Relaxed structures: P63/mmc PtSb(10-11) on F-43m ScPdSb(100)

3 cells of PtSb(10-11) on 4 of ScPdSb(100), with [01-1-1] along [01-1]; the film is strained by +1.4% and −4.0% in the plane and +2.7% along its normal. The learned potential PET-MAD placed the film on the substrate, for up to three pairs of terminations. DFT then relaxed up to 6 Å on each side of the interface, with the rest of the substrate held and the rest of the film rigid, and the same atoms of each slab alone.

The interface (28 Pd, 24 Pt, 52 Sb and 28 Sc atoms), relaxed in r2SCAN+rVV10:
132
Lattice="0 8.949 0 -8.949 0 0 0 0 48" pbc="T T F"
Pd -2.234 4.467 7.455
Pd -6.708 8.941 7.455
Sb -2.237 2.095 8.569
Sb -6.71 2.369 8.566
Sb -6.711 6.57 8.569
Sb -2.235 6.844 8.566
Sc -4.403 0 8.725
Sc -0.071 0.001 8.723
Sc -8.877 4.475 8.725
Sc -4.545 4.475 8.723
Pd -8.948 2.236 10.252
Pd -4.475 2.236 10.253
Pd -4.473 6.71 10.252
Pd 0 6.711 10.253
Sc -6.711 2.242 11.789
Sc -2.236 2.235 11.788
Sb -4.474 4.473 11.82
Sb -0.002 4.473 11.82
Sc -6.711 6.709 11.788
Sc -2.237 6.716 11.789
Sb -8.948 8.948 11.82
Sb -4.476 8.948 11.82
Pd -6.712 0 13.375
Pd -2.237 0 13.375
Pd -6.712 4.475 13.375
Pd -2.237 4.475 13.375
Sc -4.475 0 14.957
Sc 0 0 14.957
Sb -6.712 2.237 14.957
Sb -2.237 2.237 14.957
Sc -4.475 4.475 14.957
Sc 0 4.475 14.957
Sb -6.712 6.712 14.957
Sb -2.237 6.712 14.957
Pd -4.475 2.237 16.539
Pd 0 2.237 16.539
Pd -4.475 6.712 16.539
Pd 0 6.712 16.539
Sb -4.475 0 18.121
Sb 0 0 18.121
Sc -6.712 2.237 18.121
Sc -2.237 2.237 18.121
Sb -4.475 4.475 18.121
Sb 0 4.475 18.121
Sc -6.712 6.712 18.121
Sc -2.237 6.712 18.121
Pd -6.712 0 19.703
Pd -2.237 0 19.703
Pd -6.712 4.475 19.703
Pd -2.237 4.475 19.703
Sc -4.475 0 21.285
Sc 0 0 21.285
Sb -6.712 2.237 21.285
Sb -2.237 2.237 21.285
Sc -4.475 4.475 21.285
Sc 0 4.475 21.285
Sb -6.712 6.712 21.285
Sb -2.237 6.712 21.285
Pd -4.475 2.237 22.867
Pd 0 2.237 22.867
Pd -4.475 6.712 22.867
Pd 0 6.712 22.867
Sb -8.943 0.002 24.45
Sc -2.246 2.236 24.402
Sb -8.948 4.471 24.449
Sc -2.235 6.702 24.41
Sc -6.705 2.248 24.456
Sb -4.479 4.479 24.453
Sc -6.718 6.713 24.463
Sb -4.49 8.944 24.454
Pd -6.711 4.513 26.026
Pd -2.243 4.464 26.004
Pd -6.72 8.915 26.049
Pd -2.242 8.942 25.981
Sb -2.218 2.206 27.477
Sb -2.25 6.713 27.495
Sb -6.684 2.233 27.586
Sc -8.945 4.483 27.649
Sc -0.001 8.912 27.647
Sc -4.487 0.036 27.667
Sc -4.495 4.484 27.701
Sb -6.734 6.711 27.723
Pd -0.072 2.274 29.017
Pt -4.308 2.245 29.145
Pt -0.196 6.631 29.148
Pd -4.333 6.8 29.06
Pt -6.638 4.034 29.713
Sb -2.158 2.89 30.766
Sb -8.081 8.856 30.794
Pt -2.247 5.623 31
Pt -5.329 8.62 31.107
Sb -5.21 5.68 31.197
Sb -8.544 5.25 31.339
Sb -2.725 8.228 31.29
Sb -5.588 2.244 31.488
Pt -8.217 2.613 31.551
Pt -1.101 0.962 32.556
Pt -7.053 7.02 32.68
Pt -3.894 3.984 32.797
Sb -2.244 5.672 33.906
Sb -5.322 8.598 33.972
Sb -8.335 2.609 34.131
Pt -2.654 8.302 34.11
Pt -5.525 2.365 34.296
Pt -8.525 5.401 34.309
Sb -2.804 2.085 34.447
Sb -8.859 8.143 34.425
Sb -5.846 5.085 34.561
Pt -7.148 0.815 35.793
Pt -1.182 3.798 35.793
Pt -4.165 6.781 35.793
Sb -5.507 2.464 37.141
Sb -8.49 5.447 37.141
Sb -2.524 8.431 37.141
Pt -2.782 2.201 37.357
Pt -5.765 5.184 37.357
Pt -8.748 8.167 37.357
Sb -0.075 1.924 37.532
Sb -3.058 4.907 37.532
Sb -6.041 7.89 37.532
Pt -4.393 0.603 38.889
Pt -7.376 3.586 38.889
Pt -1.41 6.569 38.889
Pt -0.128 1.87 40.179
Sb -2.726 2.257 40.198
Pt -3.111 4.853 40.179
Sb -5.709 5.24 40.198
Pt -6.094 7.836 40.179
Sb -8.692 8.223 40.198
Sb -6.36 1.613 40.609
Sb -0.394 4.596 40.609
Sb -3.377 7.579 40.609

The strained slab of P63/mmc PtSb(10-11) alone (24 Pt and 24 Sb atoms), relaxed in r2SCAN+rVV10:
48
Lattice="0 8.949 0 -8.949 0 0 0 0 24" pbc="T T F"
Pt -3.653 1.234 6.661
Pt -6.635 4.216 6.661
Pt -0.67 7.2 6.66
Sb -1.985 2.914 7.53
Sb -4.966 5.897 7.529
Sb -7.95 8.88 7.529
Sb -5.586 2.284 7.988
Pt -8.301 2.549 8.01
Sb -8.568 5.269 7.987
Pt -2.334 5.533 8.01
Sb -2.602 8.252 7.987
Pt -5.317 8.514 8.009
Pt -1.03 0.965 9.409
Pt -4.012 3.948 9.409
Pt -6.997 6.932 9.409
Sb -8.316 2.615 10.72
Sb -2.349 5.599 10.721
Sb -5.333 8.581 10.72
Pt -5.611 2.327 10.881
Pt -8.593 5.31 10.882
Pt -2.627 8.294 10.883
Sb -2.877 2.09 11.124
Sb -5.86 5.072 11.123
Sb -8.843 8.056 11.124
Pt -7.188 0.791 12.459
Pt -1.222 3.774 12.459
Pt -4.205 6.757 12.459
Sb -5.547 2.44 13.807
Sb -8.53 5.423 13.807
Sb -2.564 8.406 13.807
Pt -2.822 2.177 14.023
Pt -5.805 5.16 14.023
Pt -8.788 8.143 14.023
Sb -0.115 1.9 14.197
Sb -3.098 4.883 14.197
Sb -6.081 7.866 14.197
Pt -4.433 0.579 15.554
Pt -7.416 3.562 15.554
Pt -1.45 6.545 15.554
Pt -0.168 1.846 16.844
Pt -3.151 4.829 16.844
Pt -6.134 7.812 16.844
Sb -2.766 2.233 16.864
Sb -5.749 5.216 16.864
Sb -8.732 8.199 16.864
Sb -6.4 1.588 17.274
Sb -0.434 4.571 17.274
Sb -3.417 7.554 17.274

The interface (28 Pd, 24 Pt, 52 Sb and 28 Sc atoms), relaxed in r2SCAN+rVV10:
132
Lattice="0 8.949 0 -8.949 0 0 0 0 48" pbc="T T F"
Pd -2.234 4.467 7.244
Pd -6.708 8.941 7.244
Sb -2.237 2.095 8.359
Sb -6.71 2.369 8.355
Sb -6.711 6.57 8.359
Sb -2.235 6.844 8.355
Sc -4.403 0 8.515
Sc -0.071 0.001 8.512
Sc -8.877 4.475 8.515
Sc -4.545 4.475 8.512
Pd -8.948 2.236 10.042
Pd -4.475 2.236 10.042
Pd -4.473 6.71 10.042
Pd 0 6.711 10.042
Sc -6.711 2.242 11.578
Sc -2.236 2.235 11.578
Sb -4.474 4.473 11.609
Sb -0.002 4.473 11.61
Sc -6.711 6.709 11.578
Sc -2.237 6.716 11.578
Sb -8.948 8.948 11.609
Sb -4.476 8.948 11.61
Pd -6.712 0 13.165
Pd -2.237 0 13.165
Pd -6.712 4.475 13.165
Pd -2.237 4.475 13.165
Sc -4.475 0 14.747
Sc 0 0 14.747
Sb -6.712 2.237 14.747
Sb -2.237 2.237 14.747
Sc -4.475 4.475 14.747
Sc 0 4.475 14.747
Sb -6.712 6.712 14.747
Sb -2.237 6.712 14.747
Pd -4.475 2.237 16.329
Pd 0 2.237 16.329
Pd -4.475 6.712 16.329
Pd 0 6.712 16.329
Sb -4.475 0 17.911
Sb 0 0 17.911
Sc -6.712 2.237 17.911
Sc -2.237 2.237 17.911
Sb -4.475 4.475 17.911
Sb 0 4.475 17.911
Sc -6.712 6.712 17.911
Sc -2.237 6.712 17.911
Pd -6.712 0 19.493
Pd -2.237 0 19.493
Pd -6.712 4.475 19.493
Pd -2.237 4.475 19.493
Sc -4.475 0 21.075
Sc 0 0 21.075
Sb -6.712 2.237 21.075
Sb -2.237 2.237 21.075
Sc -4.475 4.475 21.075
Sc 0 4.475 21.075
Sb -6.712 6.712 21.075
Sb -2.237 6.712 21.075
Pd -4.475 2.237 22.657
Pd 0 2.237 22.657
Pd -4.475 6.712 22.657
Pd 0 6.712 22.657
Sb -4.5 0.007 24.25
Sc -2.231 2.236 24.188
Sc -6.719 6.715 24.247
Sc -2.25 6.713 24.155
Sc -6.724 2.244 24.254
Sb -8.929 4.485 24.251
Sb -4.499 4.472 24.261
Sb -8.93 8.942 24.253
Pd -2.233 0.018 25.746
Pd -2.242 4.446 25.738
Pd -6.711 4.526 25.877
Pd -6.729 8.912 25.868
Sb -2.144 6.705 27.148
Sb -6.817 2.229 27.344
Sb -2.253 2.236 27.257
Sc -4.431 0.16 27.47
Sc -8.933 4.722 27.482
Sb -6.501 6.749 27.477
Sc -4.476 4.225 27.612
Sc -0.015 8.805 27.606
Pd -0.142 2.367 28.872
Pd -4.106 6.681 28.867
Pt -8.052 6.97 29.71
Sb -4.647 1.423 30.105
Sb -7.634 4.236 30.244
Sb -1.803 7.312 30.242
Pt -4.82 4.134 30.312
Pt -1.841 1.038 30.645
Sb -2.18 3.721 30.593
Sb -8.122 0.573 30.65
Sb -5.626 6.665 30.931
Pt -0.545 5.51 31.846
Pt -6.503 2.368 31.907
Pt -3.774 8.477 31.88
Sb -2.008 1.095 33.305
Sb -4.922 4.065 33.278
Pt -8.219 0.805 33.433
Pt -2.199 3.832 33.4
Sb -8.014 7.027 33.414
Pt -5.22 6.85 33.571
Sb -5.495 0.605 33.746
Sb -8.454 3.528 33.66
Sb -2.512 6.554 33.675
Pt -3.813 2.26 35.029
Pt -6.794 5.175 35.023
Pt -0.863 8.226 35.05
Sb -8.116 0.93 36.354
Sb -2.15 3.913 36.354
Sb -5.133 6.896 36.354
Pt -5.407 0.652 36.574
Pt -8.39 3.635 36.574
Pt -2.424 6.618 36.574
Sb -2.689 0.386 36.793
Sb -5.672 3.369 36.793
Sb -8.655 6.352 36.793
Pt -1.04 2.049 38.124
Pt -4.023 5.032 38.124
Pt -7.006 8.015 38.124
Sb -5.341 0.704 39.437
Sb -8.324 3.687 39.437
Sb -2.358 6.67 39.437
Pt -2.627 0.425 39.571
Pt -5.61 3.408 39.571
Pt -8.593 6.391 39.571
Sb -0.026 0.047 40.011
Sb -3.009 3.03 40.011
Sb -5.992 6.013 40.011
Pt -7.3 1.727 40.806
Pt -1.334 4.71 40.806
Pt -4.317 7.693 40.806

The strained slab of P63/mmc PtSb(10-11) alone (24 Pt and 24 Sb atoms), relaxed in r2SCAN+rVV10:
48
Lattice="0 8.949 0 -8.949 0 0 0 0 24" pbc="T T F"
Sb -4.636 1.457 6.685
Sb -7.619 4.44 6.685
Sb -1.653 7.423 6.685
Sb -8.289 0.785 7.096
Sb -2.323 3.768 7.096
Sb -5.306 6.752 7.096
Pt -1.937 1.171 7.217
Pt -4.92 4.154 7.217
Pt -7.902 7.137 7.217
Pt -6.644 2.434 8.421
Pt -0.678 5.417 8.421
Pt -3.662 8.4 8.421
Sb -2.024 1.086 9.845
Sb -5.007 4.069 9.845
Sb -7.99 7.052 9.845
Pt -8.262 0.813 9.912
Pt -2.296 3.796 9.912
Pt -5.279 6.779 9.912
Sb -5.516 0.577 10.141
Sb -8.499 3.56 10.141
Sb -2.533 6.543 10.141
Pt -3.858 2.235 11.538
Pt -6.841 5.218 11.538
Pt -0.875 8.201 11.538
Sb -8.155 0.927 12.842
Sb -2.189 3.91 12.842
Sb -5.172 6.893 12.842
Pt -5.445 0.648 13.062
Pt -8.428 3.631 13.062
Pt -2.462 6.614 13.062
Sb -2.727 0.382 13.281
Sb -5.71 3.365 13.281
Sb -8.693 6.348 13.281
Pt -1.078 2.046 14.612
Pt -4.061 5.029 14.612
Pt -7.044 8.012 14.612
Sb -5.38 0.7 15.925
Sb -8.363 3.683 15.925
Sb -2.397 6.666 15.925
Pt -2.665 0.422 16.058
Pt -5.648 3.405 16.058
Pt -8.631 6.388 16.058
Sb -0.065 0.044 16.499
Sb -3.048 3.027 16.499
Sb -6.031 6.01 16.499
Pt -7.339 1.724 17.294
Pt -1.373 4.707 17.294
Pt -4.356 7.69 17.294
